Relaxed structures from a DFT study of interstitial F at the coherent twin boundary on (10-11) in Ru (P63/mmc)

They can include metastable forms and reference structures, such as a clean host or a free molecule. Learned potentials proposed many of the starting structures, and made any amorphous part.

A guest at one site (FRu252), relaxed in r2SCAN:
253
Lattice="0 -9.7272 0 9.465 4.8636 0 0 0 37.0777" pbc="T T T"
Ru 0 -4.647 0.798
Ru 2.705 -4.647 0.798
Ru 5.409 -4.647 0.798
Ru 8.113 -4.647 0.798
Ru 1.353 0.216 0.798
Ru 4.057 0.216 0.798
Ru 6.761 0.216 0.798
Ru 0 -7.267 1.138
Ru 2.705 -7.267 1.138
Ru 1.352 -2.403 1.139
Ru 4.057 -2.403 1.139
Ru 6.761 -2.403 1.138
Ru 5.409 2.461 1.138
Ru 8.113 2.461 1.138
Ru 1.352 -5.771 2.841
Ru 4.057 -5.771 2.841
Ru 6.761 -5.771 2.842
Ru 0 -0.908 2.842
Ru 2.705 -0.908 2.842
Ru 5.409 -0.908 2.842
Ru 8.113 -0.908 2.842
Ru 1.353 -8.393 3.188
Ru 0 -3.53 3.188
Ru 2.705 -3.53 3.188
Ru 5.409 -3.53 3.188
Ru 8.113 -3.53 3.188
Ru 4.057 1.334 3.188
Ru 6.761 1.334 3.188
Ru 0 -6.908 4.905
Ru 2.705 -6.908 4.904
Ru 5.409 -6.908 4.905
Ru 1.353 -2.043 4.905
Ru 4.057 -2.043 4.905
Ru 6.761 -2.044 4.904
Ru 8.113 2.82 4.904
Ru -0.001 -9.525 5.225
Ru 1.353 -4.662 5.225
Ru 4.056 -4.662 5.225
Ru 6.761 -4.661 5.225
Ru 2.705 0.202 5.225
Ru 5.41 0.202 5.225
Ru 8.114 0.202 5.225
Ru 1.352 -8.035 6.92
Ru 0.001 -3.173 6.921
Ru 2.705 -3.172 6.922
Ru 5.408 -3.173 6.921
Ru 8.113 -3.172 6.921
Ru 4.057 1.692 6.92
Ru 6.761 1.691 6.921
Ru 0 -5.75 7.31
Ru 2.705 -5.75 7.307
Ru 5.409 -5.75 7.31
Ru 1.352 -0.884 7.312
Ru 4.058 -0.884 7.312
Ru 6.762 -0.886 7.309
Ru 8.113 3.977 7.309
Ru 0.001 -9.184 9.193
Ru 1.353 -6.941 9.191
Ru 4.056 -6.941 9.191
Ru 1.351 -4.315 9.188
Ru 4.058 -4.315 9.188
Ru 6.757 -4.322 9.195
Ru 2.705 -2.078 9.193
Ru 5.413 -2.077 9.191
Ru 8.113 -2.083 9.194
Ru 2.705 0.543 9.2
Ru 5.409 0.543 9.193
Ru 8.117 0.541 9.195
Ru 6.761 2.781 9.194
Ru 9.462 2.786 9.191
Ru 2.705 -5.755 11.077
Ru 5.412 -5.759 11.079
Ru 1.347 -0.888 11.072
Ru 4.063 -0.888 11.072
Ru 6.763 -0.888 11.078
Ru 9.462 -0.895 11.079
Ru 8.111 3.976 11.078
Ru 5.42 -3.186 11.45
Ru 9.454 1.677 11.45
Ru 1.347 -8.037 11.461
Ru 2.705 -3.18 11.455
Ru 8.109 -3.174 11.472
Ru 4.062 1.69 11.461
Ru 6.765 1.689 11.472
Ru 2.705 0.222 13.15
Ru 1.343 -4.668 13.162
Ru 4.066 -4.668 13.162
Ru 6.76 -4.66 13.175
Ru 9.461 -4.656 13.177
Ru 5.414 0.207 13.177
Ru 8.114 0.204 13.175
Ru 2.705 -6.899 13.472
Ru 5.426 -6.899 13.481
Ru 1.351 -2.054 13.464
Ru 4.059 -2.054 13.464
Ru 6.754 -2.038 13.489
Ru 9.449 -2.036 13.481
Ru 8.12 2.826 13.489
Ru 1.273 -8.309 15.124
Ru 4.136 1.418 15.124
Ru 2.705 -3.598 15.206
Ru 0 -3.528 15.229
Ru 5.409 -3.528 15.229
Ru 8.111 -3.515 15.222
Ru 6.763 1.349 15.222
Ru 2.705 -1.145 15.361
Ru 1.328 -5.763 15.568
Ru 4.081 -5.763 15.568
Ru 6.767 -5.756 15.578
Ru 5.413 -0.903 15.573
Ru 8.107 -0.892 15.578
Ru 9.461 3.96 15.573
F 2.705 0.387 16.636
Ru 2.705 -7.118 17.322
Ru 1.343 -2.398 17.292
Ru 4.067 -2.398 17.292
Ru 6.757 -2.403 17.29
Ru 9.453 -2.375 17.294
Ru 5.422 2.488 17.294
Ru 8.118 2.461 17.29
Ru 0.019 -4.627 17.635
Ru 2.705 -4.618 17.639
Ru 5.391 -4.627 17.635
Ru 8.087 -4.641 17.643
Ru 6.787 0.223 17.643
Ru 1.108 0.192 17.818
Ru 4.301 0.192 17.818
Ru 1.359 -6.125 19.359
Ru 4.05 -6.125 19.359
Ru 6.748 -6.137 19.372
Ru 2.705 -1.267 19.37
Ru 5.448 -1.308 19.408
Ru 8.126 -1.273 19.372
Ru 9.426 3.556 19.408
Ru 1.35 -3.509 19.702
Ru 4.059 -3.509 19.702
Ru 6.762 -3.52 19.706
Ru 9.445 -3.508 19.717
Ru 2.705 1.344 19.71
Ru 8.112 1.343 19.706
Ru 5.43 1.356 19.717
Ru 2.705 -5.007 21.412
Ru 5.411 -5.009 21.419
Ru 8.105 -5.006 21.427
Ru 1.353 -0.146 21.42
Ru 4.056 -0.146 21.42
Ru 6.769 -0.143 21.427
Ru 9.463 -0.146 21.419
Ru 1.346 -7.25 21.758
Ru 4.063 -7.25 21.758
Ru 0 -2.389 21.777
Ru 2.705 -2.382 21.755
Ru 5.409 -2.389 21.777
Ru 8.102 -2.383 21.778
Ru 6.772 2.481 21.778
Ru 0 -8.734 23.482
Ru 1.356 -3.879 23.483
Ru 4.053 -3.879 23.483
Ru 6.758 -3.874 23.487
Ru 2.705 0.994 23.475
Ru 5.41 0.993 23.482
Ru 8.117 0.99 23.487
Ru 0.001 -6.121 23.802
Ru 2.705 -6.12 23.798
Ru 5.408 -6.121 23.802
Ru 1.355 -1.256 23.804
Ru 4.054 -1.256 23.804
Ru 6.76 -1.257 23.807
Ru 8.115 3.606 23.807
Ru 1.352 -7.609 25.497
Ru 4.057 -7.609 25.497
Ru 0.003 -2.748 25.501
Ru 2.705 -2.748 25.5
Ru 5.406 -2.748 25.501
Ru 8.113 -2.747 25.5
Ru 6.761 2.117 25.5
Ru 1.353 -5.033 25.888
Ru 4.056 -5.033 25.888
Ru 6.762 -5.033 25.891
Ru 0.001 -0.17 25.886
Ru 2.705 -0.169 25.887
Ru 5.409 -0.17 25.886
Ru 8.112 -0.169 25.891
Ru 1.353 -8.703 27.771
Ru 0.001 -6.464 27.772
Ru 2.705 -6.463 27.772
Ru 5.409 -6.464 27.772
Ru 0.001 -3.84 27.772
Ru 2.705 -3.84 27.771
Ru 5.408 -3.84 27.772
Ru 8.114 -3.84 27.771
Ru 1.352 -1.6 27.769
Ru 4.057 -1.6 27.769
Ru 6.761 -1.6 27.77
Ru 4.057 1.025 27.771
Ru 6.761 1.023 27.771
Ru 8.114 3.263 27.77
Ru 1.353 -5.035 29.654
Ru 4.057 -5.035 29.654
Ru 6.761 -5.035 29.653
Ru 0.001 -0.171 29.653
Ru 2.705 -0.17 29.653
Ru 5.409 -0.171 29.653
Ru 8.113 -0.172 29.653
Ru 1.353 -7.612 30.043
Ru 4.057 -7.612 30.043
Ru 0.001 -2.749 30.044
Ru 2.705 -2.748 30.043
Ru 5.409 -2.749 30.044
Ru 8.113 -2.749 30.043
Ru 6.761 2.115 30.043
Ru 0 -6.123 31.738
Ru 2.705 -6.123 31.739
Ru 5.409 -6.123 31.738
Ru 1.353 -1.259 31.738
Ru 4.056 -1.259 31.738
Ru 6.761 -1.259 31.738
Ru 8.113 3.604 31.738
Ru 0 -8.741 32.059
Ru 1.353 -3.876 32.059
Ru 4.057 -3.876 32.059
Ru 6.761 -3.877 32.059
Ru 2.705 0.987 32.059
Ru 5.409 0.986 32.059
Ru 8.113 0.987 32.059
Ru 1.352 -7.255 33.775
Ru 4.057 -7.255 33.775
Ru 0 -2.391 33.776
Ru 2.705 -2.391 33.776
Ru 5.409 -2.391 33.776
Ru 8.113 -2.391 33.776
Ru 6.761 2.472 33.776
Ru 0.001 -5.013 34.122
Ru 2.705 -5.013 34.122
Ru 5.409 -5.013 34.122
Ru 8.113 -5.013 34.122
Ru 1.352 -0.149 34.122
Ru 4.057 -0.149 34.122
Ru 6.761 -0.149 34.122
Ru 0 -8.382 35.825
Ru 1.353 -3.518 35.825
Ru 4.057 -3.518 35.825
Ru 6.761 -3.518 35.825
Ru 2.705 1.345 35.825
Ru 5.409 1.345 35.825
Ru 8.113 1.346 35.825
Ru 1.353 -6.137 36.166
Ru 4.057 -6.137 36.166
Ru 6.761 -6.137 36.166
Ru 0 -1.274 36.166
Ru 2.705 -1.274 36.166
Ru 5.409 -1.274 36.166
Ru 8.113 -1.274 36.166

A guest at one site (FRu252), relaxed in r2SCAN:
253
Lattice="0 -9.7272 0 9.465 4.8636 0 0 0 37.0777" pbc="T T T"
Ru 0 -4.653 0.807
Ru 2.704 -4.653 0.807
Ru 5.408 -4.653 0.807
Ru 8.113 -4.653 0.807
Ru 1.352 0.211 0.807
Ru 4.056 0.211 0.807
Ru 6.761 0.211 0.807
Ru 0 -7.272 1.148
Ru 2.704 -7.272 1.148
Ru 1.352 -2.408 1.148
Ru 4.056 -2.408 1.148
Ru 6.761 -2.408 1.148
Ru 5.409 2.455 1.148
Ru 8.113 2.455 1.148
Ru 1.352 -5.775 2.851
Ru 4.057 -5.775 2.851
Ru 6.761 -5.775 2.851
Ru 0 -0.912 2.851
Ru 2.704 -0.912 2.851
Ru 5.408 -0.912 2.851
Ru 8.113 -0.912 2.851
Ru 1.352 -8.397 3.197
Ru 0 -3.533 3.197
Ru 2.704 -3.533 3.197
Ru 5.409 -3.533 3.197
Ru 8.113 -3.533 3.197
Ru 4.056 1.33 3.197
Ru 6.761 1.331 3.197
Ru 0 -6.909 4.914
Ru 2.704 -6.909 4.914
Ru 5.408 -6.909 4.914
Ru 1.352 -2.046 4.914
Ru 4.056 -2.046 4.914
Ru 6.761 -2.045 4.914
Ru 8.113 2.818 4.914
Ru 0 -9.526 5.235
Ru 1.352 -4.662 5.235
Ru 4.056 -4.663 5.234
Ru 6.761 -4.662 5.234
Ru 2.704 0.201 5.235
Ru 5.408 0.201 5.234
Ru 8.113 0.201 5.234
Ru 1.352 -8.034 6.93
Ru 0 -3.171 6.93
Ru 2.704 -3.171 6.93
Ru 5.408 -3.171 6.93
Ru 8.113 -3.171 6.931
Ru 4.056 1.692 6.931
Ru 6.761 1.693 6.93
Ru 0 -5.748 7.319
Ru 2.704 -5.748 7.319
Ru 5.408 -5.748 7.319
Ru 1.352 -0.883 7.319
Ru 4.056 -0.885 7.318
Ru 6.761 -0.884 7.319
Ru 8.113 3.979 7.318
Ru 0.001 -9.179 9.199
Ru 1.352 -6.94 9.203
Ru 4.056 -6.941 9.202
Ru 1.352 -4.316 9.202
Ru 4.056 -4.317 9.204
Ru 6.761 -4.316 9.2
Ru 0 -2.076 9.201
Ru 2.704 -2.076 9.201
Ru 5.409 -2.076 9.201
Ru 8.113 -2.077 9.202
Ru 2.703 0.548 9.199
Ru 5.408 0.548 9.2
Ru 8.113 0.547 9.204
Ru 6.761 2.788 9.201
Ru 2.705 -5.743 11.086
Ru 5.409 -5.743 11.085
Ru 1.352 -0.88 11.084
Ru 4.057 -0.881 11.083
Ru 6.76 -0.879 11.085
Ru 9.464 -0.879 11.086
Ru 8.112 3.983 11.083
Ru 1.352 -8.031 11.475
Ru 0 -3.164 11.473
Ru 2.704 -3.164 11.473
Ru 5.407 -3.166 11.473
Ru 8.111 -3.167 11.474
Ru 4.058 1.697 11.474
Ru 6.763 1.697 11.473
Ru 0 -9.516 13.17
Ru 1.352 -4.651 13.168
Ru 4.056 -4.654 13.169
Ru 6.757 -4.653 13.169
Ru 2.704 0.212 13.17
Ru 5.412 0.211 13.169
Ru 8.113 0.209 13.169
Ru -0.001 -6.902 13.492
Ru 2.705 -6.902 13.492
Ru 5.411 -6.9 13.487
Ru 1.352 -2.029 13.488
Ru 4.058 -2.034 13.49
Ru 6.758 -2.036 13.487
Ru 8.111 2.83 13.49
Ru 1.352 -8.388 15.204
Ru 2.706 -3.513 15.199
Ru 5.412 -3.515 15.212
Ru 8.105 -3.528 15.199
Ru 4.065 1.336 15.199
Ru 6.757 1.348 15.212
Ru 9.463 1.35 15.199
Ru 1.352 -5.76 15.544
Ru 4.065 -5.764 15.549
Ru 8.104 -0.9 15.549
Ru 6.761 -5.761 15.557
Ru 0 -0.894 15.555
Ru 2.705 -0.894 15.555
Ru 5.408 -0.898 15.557
Ru 2.728 -7.258 17.249
Ru 9.441 -2.395 17.249
Ru 1.352 -2.398 17.267
Ru 4.063 -2.385 17.257
Ru 6.762 -2.389 17.266
Ru 5.407 2.474 17.266
Ru 8.106 2.479 17.257
Ru 2.737 -4.61 17.564
Ru 5.412 -4.63 17.608
Ru 8.119 -4.632 17.608
Ru 1.352 0.221 17.618
Ru 4.05 0.231 17.608
Ru 6.757 0.234 17.608
Ru 9.432 0.254 17.564
Ru 1.352 -6.134 19.032
Ru 4.038 -6.117 19.338
Ru 6.755 -6.116 19.334
Ru 2.716 -1.28 19.338
Ru 5.414 -1.253 19.334
Ru 8.131 -1.254 19.338
Ru 9.454 3.584 19.338
Ru 4.098 -3.481 19.641
Ru 8.071 1.382 19.641
Ru 0.011 -8.391 19.675
Ru 1.352 -3.508 19.669
Ru 6.784 -3.498 19.674
Ru 2.693 1.336 19.675
Ru 5.386 1.365 19.674
F 1.352 -5.951 21.006
Ru 5.441 -5.015 21.375
Ru 8.121 -5.01 21.401
Ru 2.937 -4.843 21.449
Ru 1.352 -0.261 21.359
Ru 6.729 -0.152 21.375
Ru 4.048 -0.146 21.401
Ru 9.232 0.021 21.449
Ru 5.419 -2.385 21.744
Ru 6.751 2.478 21.744
Ru 4.052 -7.272 21.766
Ru 2.731 -2.362 21.756
Ru 8.117 -2.408 21.766
Ru 9.438 2.502 21.756
Ru 1.352 -7.64 21.956
Ru 1.352 -3.902 23.452
Ru 4.051 -3.884 23.504
Ru 6.763 -3.895 23.481
Ru 5.406 0.969 23.481
Ru 8.118 0.98 23.504
Ru 9.394 -3.949 23.558
Ru 2.775 0.914 23.558
Ru 2.71 -6.167 23.798
Ru 5.404 -6.139 23.794
Ru 1.352 -1.285 23.801
Ru 4.079 -1.288 23.805
Ru 6.765 -1.275 23.794
Ru 9.459 -1.303 23.798
Ru 8.09 3.576 23.805
Ru 1.352 -7.637 25.512
Ru 4.059 -7.63 25.508
Ru 2.71 -2.77 25.499
Ru 5.422 -2.754 25.517
Ru 8.111 -2.767 25.508
Ru 6.747 2.11 25.517
Ru 9.459 2.094 25.499
Ru 1.352 -5.061 25.887
Ru 4.059 -5.049 25.889
Ru 6.758 -5.045 25.895
Ru 0 -0.2 25.916
Ru 2.704 -0.2 25.916
Ru 5.411 -0.182 25.895
Ru 8.111 -0.185 25.889
Ru 1.352 -8.727 27.784
Ru 0.003 -6.481 27.772
Ru 2.701 -6.481 27.772
Ru 5.415 -6.478 27.787
Ru 0 -3.86 27.775
Ru 2.704 -3.86 27.775
Ru 5.409 -3.86 27.781
Ru 8.111 -3.855 27.783
Ru 1.352 -1.625 27.801
Ru 4.059 -1.621 27.779
Ru 6.755 -1.614 27.787
Ru 4.059 1.009 27.783
Ru 6.76 1.003 27.781
Ru 8.111 3.242 27.779
Ru 4.055 -5.05 29.661
Ru 6.76 -5.05 29.664
Ru 1.352 -5.049 29.658
Ru 2.705 -0.185 29.667
Ru 5.409 -0.187 29.664
Ru 8.114 -0.187 29.661
Ru 9.464 4.679 29.667
Ru -0.001 -2.763 30.049
Ru 2.705 -2.763 30.049
Ru 1.352 -7.625 30.053
Ru 4.056 -7.628 30.055
Ru 5.409 -2.762 30.052
Ru 8.113 -2.764 30.055
Ru 6.76 2.102 30.052
Ru 0 -6.134 31.749
Ru 2.705 -6.134 31.749
Ru 5.409 -6.135 31.748
Ru 1.352 -1.273 31.747
Ru 4.056 -1.273 31.747
Ru 6.761 -1.271 31.748
Ru 8.113 3.591 31.747
Ru 0 -8.752 32.069
Ru 1.352 -3.889 32.067
Ru 4.057 -3.89 32.069
Ru 6.76 -3.888 32.069
Ru 2.704 0.975 32.069
Ru 5.409 0.976 32.069
Ru 8.113 0.973 32.069
Ru 1.352 -7.265 33.785
Ru 4.056 -7.265 33.785
Ru 0 -2.401 33.785
Ru 2.704 -2.401 33.785
Ru 5.409 -2.401 33.786
Ru 8.113 -2.401 33.785
Ru 6.76 2.463 33.786
Ru 0 -5.022 34.131
Ru 2.704 -5.022 34.131
Ru 5.409 -5.022 34.131
Ru 8.113 -5.023 34.131
Ru 1.352 -0.159 34.131
Ru 4.056 -0.16 34.131
Ru 6.761 -0.158 34.131
Ru 0 -8.389 35.834
Ru 1.352 -3.526 35.834
Ru 4.057 -3.526 35.834
Ru 6.761 -3.526 35.834
Ru 2.704 1.338 35.834
Ru 5.408 1.338 35.834
Ru 8.113 1.338 35.834
Ru 1.352 -6.145 36.175
Ru 4.056 -6.145 36.176
Ru 6.761 -6.145 36.175
Ru 0 -1.281 36.175
Ru 2.704 -1.281 36.175
Ru 5.409 -1.281 36.175
Ru 8.113 -1.281 36.176
